Relaxed point defects in CdZnGe2P4 (I-4)

Each is one defect in a periodic cell, named by the atoms that it adds and removes. Nearby atoms may have rearranged, and its site needn't be the most stable one. Unless it was free, the lattice is the bulk crystal's, which may come from another functional.

Ni in place of one Ge atom (Cd6Ge11NiP24Zn6, charge -2, atomic moments summing to 1.5 μB), relaxed in r2SCAN:
48
Lattice="2.7972 -8.3916 -5.4084 2.7972 8.3916 -5.4084 8.3916 -2.7972 5.4084" pbc="T T T"
Cd 5.598 -0.002 -10.804
Zn 5.671 -2.837 -8.164
Ge 8.398 -0.016 -8.11
Zn 5.579 2.8 -8.082
P 4.286 -4.284 -6.822
P 6.944 -1.313 -6.812
P 4.274 1.282 -6.774
Ge 5.584 -5.684 -5.457
Cd 8.453 -2.862 -5.466
Cd 2.801 -2.798 -5.413
Ge 5.665 0.018 -5.362
Cd 8.331 2.747 -5.351
Ge 5.54 5.558 -5.361
Cd 2.854 2.852 -5.348
P 6.867 -4.289 -4.055
P 4.28 -6.925 -3.962
P 12.504 -4.275 -3.974
P 4.302 -1.331 -4.005
P 9.896 -1.34 -4.004
P 6.789 1.404 -3.903
P 4.413 4.175 -3.905
Zn 8.39 -5.592 -2.754
Zn 8.336 0.034 -2.769
Ge 5.589 -2.822 -2.728
Ge 11.217 -2.79 -2.696
Zn 2.76 -0.028 -2.68
Ge 11.163 2.778 -2.687
Ni 5.602 2.789 -2.555
P 4.078 1.515 -1.525
P 7.11 4.07 -1.51
P 9.755 -9.66 -1.417
P 7.062 -7.076 -1.413
P 4.121 -4.082 -1.391
P 9.718 -4.093 -1.43
P 1.444 -1.526 -1.408
P 7.045 -1.504 -1.429
P 9.706 1.467 -1.406
Cd 5.541 0.06 -0.074
Ge 8.387 -8.395 -0.016
Ge 8.377 -2.796 -0.024
Ge 8.403 2.86 -0.048
P 9.673 -7.062 1.411
P 7.096 -4.131 1.404
P 4.102 -1.455 1.391
P 9.676 -1.464 1.392
P 7.114 1.482 1.36
Zn 5.613 -2.775 2.735
Ge 8.412 0.033 2.685

Ni in place of one Ge atom (Cd6Ge11NiP24Zn6), relaxed in r2SCAN:
48
Lattice="2.7972 -8.3916 -5.4084 2.7972 8.3916 -5.4084 8.3916 -2.7972 5.4084" pbc="T T T"
Zn 5.602 -2.824 -8.173
Ge 8.326 -0.034 -8.139
Zn 5.576 2.775 -8.122
P 6.731 -1.21 -6.883
P 4.392 1.135 -6.852
P 4.27 -4.268 -6.812
Cd 8.296 -2.693 -5.463
Ge 5.596 -5.552 -5.392
Cd 2.917 -2.678 -5.356
Ni 5.663 0.057 -5.429
Cd 2.867 2.664 -5.439
Cd 8.292 2.685 -5.398
Ge 5.582 5.568 -5.411
P 4.292 -6.909 -4.03
P 12.483 -4.285 -4.041
P 6.896 -4.207 -3.988
P 9.893 -1.306 -4.03
P 4.476 -1.13 -3.999
P 4.304 4.198 -4.022
P 6.737 1.174 -3.93
Zn 8.376 -5.582 -2.695
Ge 11.208 -2.804 -2.743
Ge 5.609 -2.736 -2.68
Zn 2.837 -0.004 -2.669
Zn 8.403 -0.002 -2.682
Ge 5.594 2.773 -2.661
Ge 11.189 2.774 -2.703
Zn 8.384 5.583 -2.706
P 9.717 -9.677 -1.428
P 7.017 -7.115 -1.439
P 4.121 -4.085 -1.426
P 9.745 -4.094 -1.402
P 1.475 -1.513 -1.42
P 7.096 -1.505 -1.361
P 4.119 1.516 -1.355
P 9.743 1.465 -1.388
P 7.043 4.111 -1.391
Ge 8.395 -8.363 -0.025
Ge 8.392 -2.838 0.031
Cd 5.591 -0.013 0.026
Ge 8.377 2.786 -0.002
P 9.728 -7.027 1.389
P 7.054 -4.188 1.404
P 4.075 -1.492 1.414
P 9.693 -1.493 1.438
P 7.089 1.466 1.422
Ge 8.406 0.013 2.712
Cd 8.388 -2.793 5.388

Ni in place of one Ge atom (Cd6Ge11NiP24Zn6, charge +2), relaxed in r2SCAN:
48
Lattice="2.7972 -8.3916 -5.4084 2.7972 8.3916 -5.4084 8.3916 -2.7972 5.4084" pbc="T T T"
Zn 5.573 -2.796 -8.106
Ge 8.368 -0.004 -8.087
P 4.272 -4.273 -6.773
P 6.823 -1.224 -6.788
P 4.372 1.222 -6.789
Ge 5.582 -5.579 -5.365
Cd 8.364 -2.776 -5.424
Cd 2.824 -2.721 -5.374
Ni 5.578 -0.013 -5.449
Cd 8.333 2.739 -5.4
Ge 5.572 5.617 -5.396
P 6.708 1.185 -4.051
P 4.277 -6.928 -3.978
P 12.487 -4.262 -4.005
P 6.892 -4.232 -3.978
P 9.893 -1.315 -4.015
P 4.445 -1.151 -4.019
P 4.276 4.256 -4.007
Zn 2.795 -5.578 -2.692
Zn 8.387 -5.576 -2.675
Ge 5.613 -2.766 -2.673
Ge 11.204 -2.794 -2.69
Zn 2.774 0.016 -2.688
Zn 8.381 -0.002 -2.721
Ge 5.55 2.781 -2.691
Ge 11.17 2.798 -2.704
Zn 8.379 5.599 -2.699
P 9.723 -9.684 -1.414
P 7.046 -7.095 -1.393
P 4.105 -4.07 -1.4
P 9.721 -4.061 -1.386
P 1.457 -1.493 -1.423
P 7.057 -1.463 -1.389
P 4.099 1.495 -1.382
P 9.694 1.495 -1.428
P 7.045 4.085 -1.427
Cd 11.185 -11.177 0
Ge 8.409 -8.382 0
Ge 8.373 -2.783 0.02
Cd 5.576 0.01 0.036
Cd 11.197 -0.026 -0.019
Ge 8.365 2.801 0.024
P 9.706 -7.036 1.423
P 7.056 -4.14 1.399
P 4.075 -1.467 1.433
P 9.682 -1.456 1.419
P 7.078 1.479 1.437
Ge 8.387 0.031 2.73

Ni in place of one Ge atom (Cd6Ge11NiP24Zn6, charge -4), relaxed in r2SCAN:
48
Lattice="2.7972 -8.3916 -5.4084 2.7972 8.3916 -5.4084 8.3916 -2.7972 5.4084" pbc="T T T"
Cd 5.596 -0.009 -10.788
Zn 5.694 -2.844 -8.206
Ge 8.386 -0.048 -8.105
Zn 5.574 2.789 -8.045
P 4.296 -4.3 -6.829
P 6.942 -1.345 -6.807
P 4.277 1.26 -6.747
Ge 5.622 -5.713 -5.471
Cd 8.488 -2.877 -5.463
Cd 2.828 -2.793 -5.416
Cd 2.847 2.893 -5.375
Ge 5.484 5.559 -5.357
Ge 5.72 0.026 -5.342
Cd 8.321 2.718 -5.344
P 6.866 -4.282 -4.037
P 12.501 -4.292 -3.965
P 4.307 -1.311 -3.997
P 9.912 -1.336 -3.99
P 4.278 -6.926 -3.942
P 6.793 1.413 -3.869
P 4.407 4.156 -3.906
Zn 8.397 -5.603 -2.755
Zn 8.343 0.039 -2.798
Ge 5.583 -2.816 -2.717
Ge 11.231 -2.796 -2.7
Ni 5.6 2.793 -2.696
Ge 11.156 2.808 -2.694
Zn 2.829 0.063 -2.65
Zn 8.329 5.548 -2.616
P 4.202 1.604 -1.545
P 6.979 3.979 -1.535
P 9.735 -9.681 -1.413
P 7.066 -7.097 -1.418
P 4.113 -4.072 -1.371
P 9.713 -4.085 -1.419
P 1.459 -1.477 -1.444
P 7.057 -1.491 -1.429
P 9.693 1.491 -1.421
Cd 5.499 0.056 -0.073
Ge 8.359 2.891 -0.07
Ge 8.401 -8.391 -0.002
Ge 8.369 -2.783 -0.007
P 9.693 -7.051 1.424
P 7.07 -4.123 1.403
P 4.091 -1.482 1.4
P 9.695 -1.448 1.389
P 7.113 1.465 1.352
Ge 8.404 0.027 2.686

Ni in place of one Ge atom (Cd6Ge11NiP24Zn6, charge -3, atomic moments summing to 0.8 μB), loosely relaxed in r2SCAN:
48
Lattice="2.7972 -8.3916 -5.4084 2.7972 8.3916 -5.4084 8.3916 -2.7972 5.4084" pbc="T T T"
Cd 5.596 -0.006 -10.799
Zn 5.686 -2.872 -8.191
Ge 8.386 -0.037 -8.109
Zn 5.558 2.808 -8.062
P 4.286 -4.296 -6.817
P 6.938 -1.346 -6.823
P 4.265 1.277 -6.766
Cd 8.472 -2.859 -5.458
Ge 5.586 -5.7 -5.432
Cd 2.816 -2.783 -5.415
Ge 5.696 0.019 -5.385
Cd 8.347 2.736 -5.379
Cd 2.848 2.878 -5.361
Ge 5.515 5.553 -5.377
P 6.858 -4.274 -4.045
P 12.503 -4.292 -3.975
P 4.309 -1.304 -4.008
P 9.901 -1.321 -3.99
P 4.259 -6.926 -3.934
P 6.795 1.419 -3.95
P 4.429 4.151 -3.921
Zn 8.399 -5.584 -2.768
Zn 8.331 0.068 -2.784
Ge 5.586 -2.803 -2.729
Ge 11.226 -2.785 -2.709
Zn 2.801 0.03 -2.655
Ge 11.155 2.796 -2.697
Zn 8.357 5.566 -2.654
Ni 5.606 2.754 -2.635
P 4.111 1.583 -1.515
P 7.027 4.04 -1.509
P 9.739 -9.683 -1.427
P 7.077 -7.089 -1.438
P 4.123 -4.073 -1.397
P 9.72 -4.081 -1.433
P 1.45 -1.501 -1.43
P 7.049 -1.482 -1.434
P 9.696 1.491 -1.41
Cd 5.51 0.068 -0.079
Ge 8.367 2.888 -0.063
Ge 8.391 -8.397 -0.019
Ge 8.377 -2.78 -0.026
P 9.674 -7.049 1.404
P 7.086 -4.122 1.39
P 4.089 -1.47 1.386
P 9.684 -1.454 1.391
P 7.114 1.477 1.353
Ge 8.404 0.029 2.687

Ni in place of one Ge atom (Cd6Ge11NiP24Zn6, charge -1, atomic moments summing to 2.1 μB), loosely relaxed in r2SCAN:
48
Lattice="2.7972 -8.3916 -5.4084 2.7972 8.3916 -5.4084 8.3916 -2.7972 5.4084" pbc="T T T"
Zn 5.604 -2.829 -8.148
Ge 8.387 -0.014 -8.113
Zn 5.588 2.794 -8.106
P 4.269 -4.313 -6.82
P 6.931 -1.322 -6.828
P 4.276 1.285 -6.799
Ge 5.618 -5.638 -5.436
Cd 2.81 -2.798 -5.405
Cd 8.434 -2.845 -5.446
Ge 5.65 0.01 -5.384
Cd 2.829 2.829 -5.372
Cd 8.353 2.76 -5.365
Ge 5.562 5.577 -5.387
Cd 2.801 8.386 -5.403
P 4.3 -6.925 -3.994
P 6.886 -4.27 -4.012
P 12.481 -4.274 -4.001
P 4.318 -1.333 -4.003
P 9.897 -1.345 -4.005
P 6.827 1.36 -3.914
P 4.376 4.223 -3.933
Zn 8.381 -5.595 -2.71
Ge 5.594 -2.812 -2.703
Ge 11.203 -2.802 -2.693
Zn 2.84 0.016 -2.684
Zn 8.392 0.022 -2.733
Ni 5.584 2.789 -2.732
Zn 8.349 5.572 -2.675
P 4.179 1.583 -1.497
P 7 3.997 -1.508
P 9.715 -9.692 -1.412
P 7.052 -7.096 -1.4
P 4.12 -4.097 -1.395
P 9.718 -4.093 -1.404
P 1.48 -1.493 -1.419
P 7.066 -1.496 -1.421
P 9.728 1.511 -1.398
Ge 8.391 -8.394 -0.002
Ge 8.388 -2.788 0.003
Cd 5.563 0.031 -0.047
Ge 8.361 2.833 -0.032
P 9.683 -7.056 1.413
P 7.087 -4.125 1.409
P 4.096 -1.455 1.396
P 9.693 -1.461 1.418
P 7.088 1.471 1.393
Ge 8.388 -5.584 2.707
Ge 8.384 0.004 2.695

Ni in place of one Ge atom (Cd6Ge11NiP24Zn6, charge +1, atomic moments summing to 0.7 μB), relaxed in r2SCAN:
48
Lattice="2.7972 -8.3916 -5.4084 2.7972 8.3916 -5.4084 8.3916 -2.7972 5.4084" pbc="T T T"
Zn 5.587 -2.828 -8.137
Ge 8.354 -0.027 -8.114
Zn 5.586 2.784 -8.113
P 4.266 -4.284 -6.793
P 6.78 -1.227 -6.838
P 4.377 1.164 -6.83
Ge 5.588 -5.579 -5.384
Cd 2.866 -2.713 -5.365
Cd 8.331 -2.748 -5.445
Ni 5.599 -0.005 -5.438
Cd 2.837 2.711 -5.436
Cd 8.322 2.704 -5.399
Ge 5.579 5.582 -5.401
P 4.286 -6.932 -4.006
P 12.488 -4.286 -4.023
P 6.893 -4.233 -3.988
P 9.886 -1.318 -4.023
P 4.452 -1.169 -3.998
P 6.72 1.168 -4.003
P 4.291 4.216 -4.016
Zn 8.382 -5.592 -2.694
Ge 5.613 -2.773 -2.672
Ge 11.199 -2.812 -2.724
Zn 2.807 -0.003 -2.68
Zn 8.384 -0.009 -2.703
Ge 5.575 2.761 -2.683
Ge 11.18 2.776 -2.701
Zn 8.382 5.578 -2.705
P 9.72 -9.695 -1.422
P 7.037 -7.117 -1.415
P 4.111 -4.092 -1.408
P 9.73 -4.091 -1.4
P 1.471 -1.516 -1.422
P 7.078 -1.502 -1.375
P 4.112 1.494 -1.371
P 9.717 1.47 -1.409
P 7.043 4.086 -1.416
Ge 8.405 -8.388 -0.012
Ge 8.387 -2.824 0.027
Cd 5.587 -0.014 0.027
Ge 8.371 2.786 0.009
P 9.716 -7.042 1.408
P 7.059 -4.175 1.402
P 4.077 -1.489 1.422
P 9.691 -1.482 1.425
P 7.088 1.459 1.424
Ge 8.396 0.009 2.72
Cd 8.389 -2.802 5.396
